Relaxed surfaces of Tl2Ir2O7 (Fd-3m)

Miller indices refer to the conventional cell with roughly a = 10.4 Å. A slab's termination, or an adsorbate's site, needn't be the most stable one. Unless it was free, the lattice is the bulk crystal's, which may come from another functional.

A (211) slab (16 Ir, 56 O and 16 Tl atoms), relaxed in RPBE with the first 34 atoms held:
88
Lattice="7.3874 0 0 0 18.0955 0 0 0 22.9303" pbc="T T F"
O 4.077 10.996 10.177
O 7.004 10.996 10.177
O 4.077 15.52 10.177
O 7.004 15.52 10.177
Tl 0 0 10.399
Tl 3.694 0 10.399
Ir 0 9.048 10.399
Ir 3.694 9.048 10.399
O 0.384 2.575 10.62
O 3.31 2.575 10.62
O 0.384 7.099 10.62
O 3.31 7.099 10.62
O 5.541 8.607 11.022
O 5.541 13.131 11.022
Ir 1.847 6.032 11.465
Tl 5.541 6.032 11.465
O 1.847 12.818 11.465
Tl 1.847 15.08 11.465
Ir 5.541 15.08 11.465
O 1.847 17.341 11.465
O 5.541 3.457 11.908
O 5.541 17.028 11.908
O 0.384 4.965 12.31
O 3.31 4.965 12.31
O 0.384 9.489 12.31
O 3.31 9.489 12.31
Ir 0 3.016 12.531
Ir 3.694 3.016 12.531
Tl 0 12.064 12.531
Tl 3.694 12.064 12.531
O 4.077 1.067 12.753
O 7.004 1.067 12.753
O 4.077 14.639 12.753
O 7.004 14.639 12.753
Tl 5.541 17.564 6.612
O 1.847 6.432 6.996
O 0.462 16.235 7.107
O 3.232 16.235 7.107
O 5.541 11.098 7.556
O 5.541 15.189 7.641
Ir 5.541 9.308 7.767
O 0.426 3.311 8.097
O 3.268 3.311 8.097
Tl 0.199 5.769 8.149
Tl 3.495 5.769 8.149
Ir 3.714 15.028 8.319
Ir 7.367 15.028 8.319
O 4.059 8.511 8.48
O 7.023 8.511 8.48
O 4.024 13.17 8.591
O 7.058 13.17 8.591
O 5.541 5.39 8.77
O 1.847 1.014 8.988
O 1.847 14.733 9.008
O 5.541 0.428 9.12
Tl 5.541 2.894 9.094
Tl 1.847 11.874 9.152
Ir 1.847 2.884 9.313
Ir 5.541 12.12 9.297
O 1.847 4.92 9.785
O 1.847 9.453 9.85
O 1.847 2.505 12.98
O 1.847 7.045 13.118
Ir 1.847 8.903 13.649
O 5.541 11.373 13.587
Tl 1.847 0.054 13.697
Ir 5.541 0.107 13.675
Tl 5.541 9.063 13.845
O 5.541 6.599 14.005
O 1.847 15.568 14.057
O 4.046 3.43 14.312
O 7.035 3.43 14.312
O 4.058 17.089 14.338
O 7.023 17.089 14.338
O 1.847 10.666 14.468
Ir 3.781 15.217 14.603
Ir 7.3 15.217 14.603
Tl 0.135 5.967 14.651
Tl 3.559 5.967 14.651
O 0.395 8.408 14.811
O 3.298 8.408 14.811
Ir 1.847 12.394 15.004
O 5.541 1.124 15.131
O 5.541 14.906 15.289
O 0.442 13.521 15.42
O 3.252 13.521 15.42
Tl 1.847 2.83 15.804
O 1.847 5.237 15.798

A (211) slab (16 Ir, 56 O and 16 Tl atoms), relaxed in RPBE with the first 53 atoms held:
88
Lattice="7.3874 0 0 0 18.0955 0 0 0 22.9303" pbc="T T F"
Tl 5.541 17.564 5.362
O 1.847 6.432 5.746
O 0.462 16.235 5.857
O 3.232 16.235 5.857
O 5.541 11.098 6.306
O 5.541 15.189 6.391
Ir 5.541 9.308 6.517
O 0.426 3.311 6.847
O 3.268 3.311 6.847
Tl 0.199 5.769 6.899
Tl 3.495 5.769 6.899
Ir 3.714 15.028 7.069
Ir 7.367 15.028 7.069
O 4.059 8.511 7.23
O 7.023 8.511 7.23
O 4.024 13.17 7.341
O 7.058 13.17 7.341
O 5.541 5.39 7.52
O 1.847 1.014 7.738
Tl 5.541 2.894 7.844
O 1.847 14.733 7.758
O 5.541 0.428 7.87
Tl 1.847 11.874 7.902
Ir 5.541 12.12 8.047
Ir 1.847 2.884 8.063
O 1.847 4.92 8.535
O 1.847 9.453 8.6
O 4.077 10.996 8.927
O 7.004 10.996 8.927
O 4.077 15.52 8.927
O 7.004 15.52 8.927
Tl 0 0 9.149
Tl 3.694 0 9.149
Ir 0 9.048 9.149
Ir 3.694 9.048 9.149
O 0.384 2.575 9.37
O 3.31 2.575 9.37
O 0.384 7.099 9.37
O 3.31 7.099 9.37
O 5.541 8.607 9.772
O 5.541 13.131 9.772
Ir 1.847 6.032 10.215
Tl 5.541 6.032 10.215
O 1.847 12.818 10.215
Tl 1.847 15.08 10.215
Ir 5.541 15.08 10.215
O 1.847 17.341 10.215
O 5.541 3.457 10.658
O 5.541 17.028 10.658
O 0.384 4.965 11.06
O 3.31 4.965 11.06
O 0.384 9.489 11.06
O 3.31 9.489 11.06
Tl 3.773 11.969 11.145
Tl 7.308 11.969 11.145
Ir 3.698 3.037 11.306
Ir 7.383 3.037 11.306
O 4.072 1.075 11.493
O 7.009 1.075 11.493
O 4.063 14.553 11.489
O 7.019 14.553 11.489
O 1.847 2.533 11.753
O 1.847 7.047 11.873
Ir 5.541 0.098 12.408
Ir 1.847 8.91 12.393
O 5.541 11.335 12.353
Tl 1.847 0.056 12.452
Tl 5.541 9.044 12.654
O 5.541 6.608 12.766
O 1.847 15.553 12.797
O 4.06 3.448 13.083
O 7.021 3.448 13.083
O 4.065 17.06 13.053
O 7.017 17.06 13.053
O 1.847 10.685 13.169
Ir 3.782 15.188 13.322
Ir 7.299 15.188 13.322
Tl 0.139 5.981 13.412
Tl 3.555 5.981 13.412
O 0.395 8.419 13.571
O 3.298 8.419 13.571
Ir 1.847 12.381 13.761
O 5.541 1.102 13.872
O 5.541 14.864 13.997
O 0.441 13.496 14.161
O 3.253 13.496 14.161
Tl 1.847 2.837 14.568
O 1.847 5.243 14.559

A (211) slab with Cl added as an adsorbate (1 Cl, 16 Ir, 56 O and 16 Tl atoms), relaxed in RPBE with the first 53 atoms held:
89
Lattice="7.3874 0 0 0 18.0955 0 0 0 22.9303" pbc="T T F"
Tl 5.541 17.564 5.362
O 1.847 6.432 5.746
O 0.462 16.235 5.857
O 3.232 16.235 5.857
O 5.541 11.098 6.306
O 5.541 15.189 6.391
Ir 5.541 9.308 6.517
O 0.426 3.311 6.847
O 3.268 3.311 6.847
Tl 0.199 5.769 6.899
Tl 3.495 5.769 6.899
Ir 3.714 15.028 7.069
Ir 7.367 15.028 7.069
O 4.059 8.511 7.23
O 7.023 8.511 7.23
O 4.024 13.17 7.341
O 7.058 13.17 7.341
O 5.541 5.39 7.52
O 1.847 1.014 7.738
Tl 5.541 2.894 7.844
O 1.847 14.733 7.758
O 5.541 0.428 7.87
Tl 1.847 11.874 7.902
Ir 5.541 12.12 8.047
Ir 1.847 2.884 8.063
O 1.847 4.92 8.535
O 1.847 9.453 8.6
O 4.077 10.996 8.927
O 7.004 10.996 8.927
O 4.077 15.52 8.927
O 7.004 15.52 8.927
Tl 0 0 9.149
Tl 3.694 0 9.149
Ir 0 9.048 9.149
Ir 3.694 9.048 9.149
O 0.384 2.575 9.37
O 3.31 2.575 9.37
O 0.384 7.099 9.37
O 3.31 7.099 9.37
O 5.541 8.607 9.772
O 5.541 13.131 9.772
Ir 1.847 6.032 10.215
Tl 5.541 6.032 10.215
O 1.847 12.818 10.215
Tl 1.847 15.08 10.215
Ir 5.541 15.08 10.215
O 1.847 17.341 10.215
O 5.541 3.457 10.658
O 5.541 17.028 10.658
O 0.384 4.965 11.06
O 3.31 4.965 11.06
O 0.384 9.489 11.06
O 3.31 9.489 11.06
Tl 7.278 12.06 11.146
Tl 3.759 11.958 11.163
Ir 0.003 3.035 11.304
Ir 3.702 3.034 11.31
O 4.085 1.072 11.502
O 7.034 1.076 11.474
O 4.079 14.562 11.488
O 7.001 14.579 11.538
O 1.853 2.53 11.752
O 1.839 7.046 11.869
O 5.55 11.337 12.344
Ir 5.58 0.083 12.392
Ir 1.84 8.905 12.386
Tl 1.884 0.044 12.465
Tl 5.559 9.045 12.651
O 5.52 6.59 12.775
O 1.918 15.529 12.788
O 7.065 17.058 12.945
O 4.07 3.438 13.08
O 7.021 3.443 13.078
O 4.111 17.06 13.064
O 1.764 10.669 13.162
Ir 3.861 15.186 13.327
Tl 0.136 5.979 13.409
Tl 3.555 5.978 13.434
Ir 0.022 15.222 13.435
O 0.384 8.396 13.567
O 3.286 8.427 13.564
Ir 1.944 12.36 13.739
O 5.569 1.116 13.831
O 5.596 14.88 14.019
O 0.464 13.395 14.072
O 3.289 13.512 14.149
O 1.856 5.233 14.547
Tl 1.83 2.81 14.605
Cl 0.688 15.996 15.564

A (211) slab with Cl added as an adsorbate (1 Cl, 16 Ir, 56 O and 16 Tl atoms), relaxed in RPBE with the first 53 atoms held:
89
Lattice="7.3874 0 0 0 18.0955 0 0 0 22.9303" pbc="T T F"
Tl 1.847 2.83 5.876
O 1.847 5.237 5.883
O 0.442 13.521 6.26
O 3.252 13.521 6.26
O 5.541 14.906 6.392
O 5.541 1.124 6.549
Ir 1.847 12.394 6.677
O 0.395 8.408 6.869
O 3.298 8.408 6.869
Tl 0.135 5.967 7.03
Tl 3.559 5.967 7.03
Ir 3.781 15.217 7.077
Ir 7.3 15.217 7.077
O 1.847 10.666 7.212
O 4.058 17.089 7.342
O 7.023 17.089 7.342
O 4.046 3.43 7.369
O 7.035 3.43 7.369
O 1.847 15.568 7.623
O 5.541 6.599 7.675
Tl 5.541 9.063 7.836
Tl 1.847 0.054 7.983
Ir 5.541 0.107 8.005
Ir 1.847 8.903 8.031
O 5.541 11.373 8.094
O 1.847 7.045 8.562
O 1.847 2.505 8.7
O 4.077 1.067 8.927
O 7.004 1.067 8.927
O 4.077 14.639 8.927
O 7.004 14.639 8.927
Ir 0 3.016 9.149
Ir 3.694 3.016 9.149
Tl 0 12.064 9.149
Tl 3.694 12.064 9.149
O 0.384 4.965 9.37
O 3.31 4.965 9.37
O 0.384 9.489 9.37
O 3.31 9.489 9.37
O 5.541 3.457 9.772
O 5.541 17.028 9.772
Ir 1.847 6.032 10.215
Tl 5.541 6.032 10.215
O 1.847 12.818 10.215
Tl 1.847 15.08 10.215
Ir 5.541 15.08 10.215
O 1.847 17.341 10.215
O 5.541 8.607 10.658
O 5.541 13.131 10.658
O 0.384 2.575 11.06
O 3.31 2.575 11.06
O 0.384 7.099 11.06
O 3.31 7.099 11.06
Tl 0.031 0.172 11.331
Tl 3.662 0.175 11.338
Ir 0.004 9.047 11.264
Ir 3.69 9.048 11.264
O 4.078 10.989 11.502
O 7.005 10.989 11.504
O 4.018 15.407 11.47
O 7.063 15.405 11.47
O 1.847 9.47 11.821
O 1.841 4.928 11.86
Ir 1.847 2.961 12.373
Ir 5.541 12.074 12.365
Tl 1.847 11.869 12.519
O 5.546 0.465 12.612
Tl 5.543 2.932 12.634
O 1.846 1.091 12.746
O 5.534 5.387 12.693
O 1.847 14.628 12.656
O 4.028 8.579 13.161
O 7.054 8.575 13.16
O 4.018 13.11 13.153
O 7.064 13.11 13.154
Ir 3.711 14.973 13.321
Ir 7.371 14.973 13.321
Tl 0.147 5.824 13.533
Tl 3.556 5.823 13.538
O 0.409 3.393 13.587
O 3.283 3.39 13.586
O 5.536 10.962 13.945
O 5.541 15.181 13.979
Ir 5.542 9.134 14.109
O 0.463 16.199 14.515
O 3.233 16.201 14.514
O 1.857 6.496 14.584
Tl 5.543 17.514 15.051
Cl 5.558 7.1 15.434

A (211) slab with Cl added as an adsorbate (1 Cl, 16 Ir, 56 O and 16 Tl atoms), relaxed in RPBE with the first 53 atoms held:
89
Lattice="7.3874 0 0 0 18.0955 0 0 0 22.9303" pbc="T T F"
Tl 1.847 2.83 5.876
O 1.847 5.237 5.883
O 0.442 13.521 6.26
O 3.252 13.521 6.26
O 5.541 14.906 6.392
O 5.541 1.124 6.549
Ir 1.847 12.394 6.677
O 0.395 8.408 6.869
O 3.298 8.408 6.869
Tl 0.135 5.967 7.03
Tl 3.559 5.967 7.03
Ir 3.781 15.217 7.077
Ir 7.3 15.217 7.077
O 1.847 10.666 7.212
O 4.058 17.089 7.342
O 7.023 17.089 7.342
O 4.046 3.43 7.369
O 7.035 3.43 7.369
O 1.847 15.568 7.623
O 5.541 6.599 7.675
Tl 5.541 9.063 7.836
Tl 1.847 0.054 7.983
Ir 5.541 0.107 8.005
Ir 1.847 8.903 8.031
O 5.541 11.373 8.094
O 1.847 7.045 8.562
O 1.847 2.505 8.7
O 4.077 1.067 8.927
O 7.004 1.067 8.927
O 4.077 14.639 8.927
O 7.004 14.639 8.927
Ir 0 3.016 9.149
Ir 3.694 3.016 9.149
Tl 0 12.064 9.149
Tl 3.694 12.064 9.149
O 0.384 4.965 9.37
O 3.31 4.965 9.37
O 0.384 9.489 9.37
O 3.31 9.489 9.37
O 5.541 3.457 9.772
O 5.541 17.028 9.772
Ir 1.847 6.032 10.215
Tl 5.541 6.032 10.215
O 1.847 12.818 10.215
Tl 1.847 15.08 10.215
Ir 5.541 15.08 10.215
O 1.847 17.341 10.215
O 5.541 8.607 10.658
O 5.541 13.131 10.658
O 0.384 2.575 11.06
O 3.31 2.575 11.06
O 0.384 7.099 11.06
O 3.31 7.099 11.06
Tl 3.621 0.175 11.296
Ir 0.026 9.031 11.251
Ir 3.673 9.036 11.265
O 7.021 10.975 11.525
O 4.029 15.405 11.478
O 7.029 15.514 11.481
O 4.069 10.98 11.611
Tl 0.023 18.045 11.553
O 1.848 9.462 11.8
O 1.832 4.941 11.893
Ir 1.828 2.943 12.368
Ir 5.572 12.088 12.384
O 5.419 0.539 12.546
Tl 1.836 11.901 12.542
Tl 5.532 2.949 12.581
O 1.854 1.081 12.731
O 1.876 14.64 12.696
O 5.523 5.424 12.936
O 7.053 13.147 13
O 4.048 8.498 13.19
O 7.035 8.497 13.178
O 4.033 13.106 13.206
Ir 3.796 14.97 13.32
Ir 0.049 15.005 13.415
O 0.396 3.363 13.586
O 3.253 3.377 13.579
Tl 0.188 5.786 13.563
Tl 3.489 5.81 13.564
O 0.361 16.78 13.713
Ir 5.55 9.274 13.893
O 5.516 11.057 14.123
O 5.604 15.135 14.063
O 3.312 16.309 14.389
O 1.839 6.478 14.698
Tl 5.566 17.574 15.022
Cl 0.708 14.407 15.593
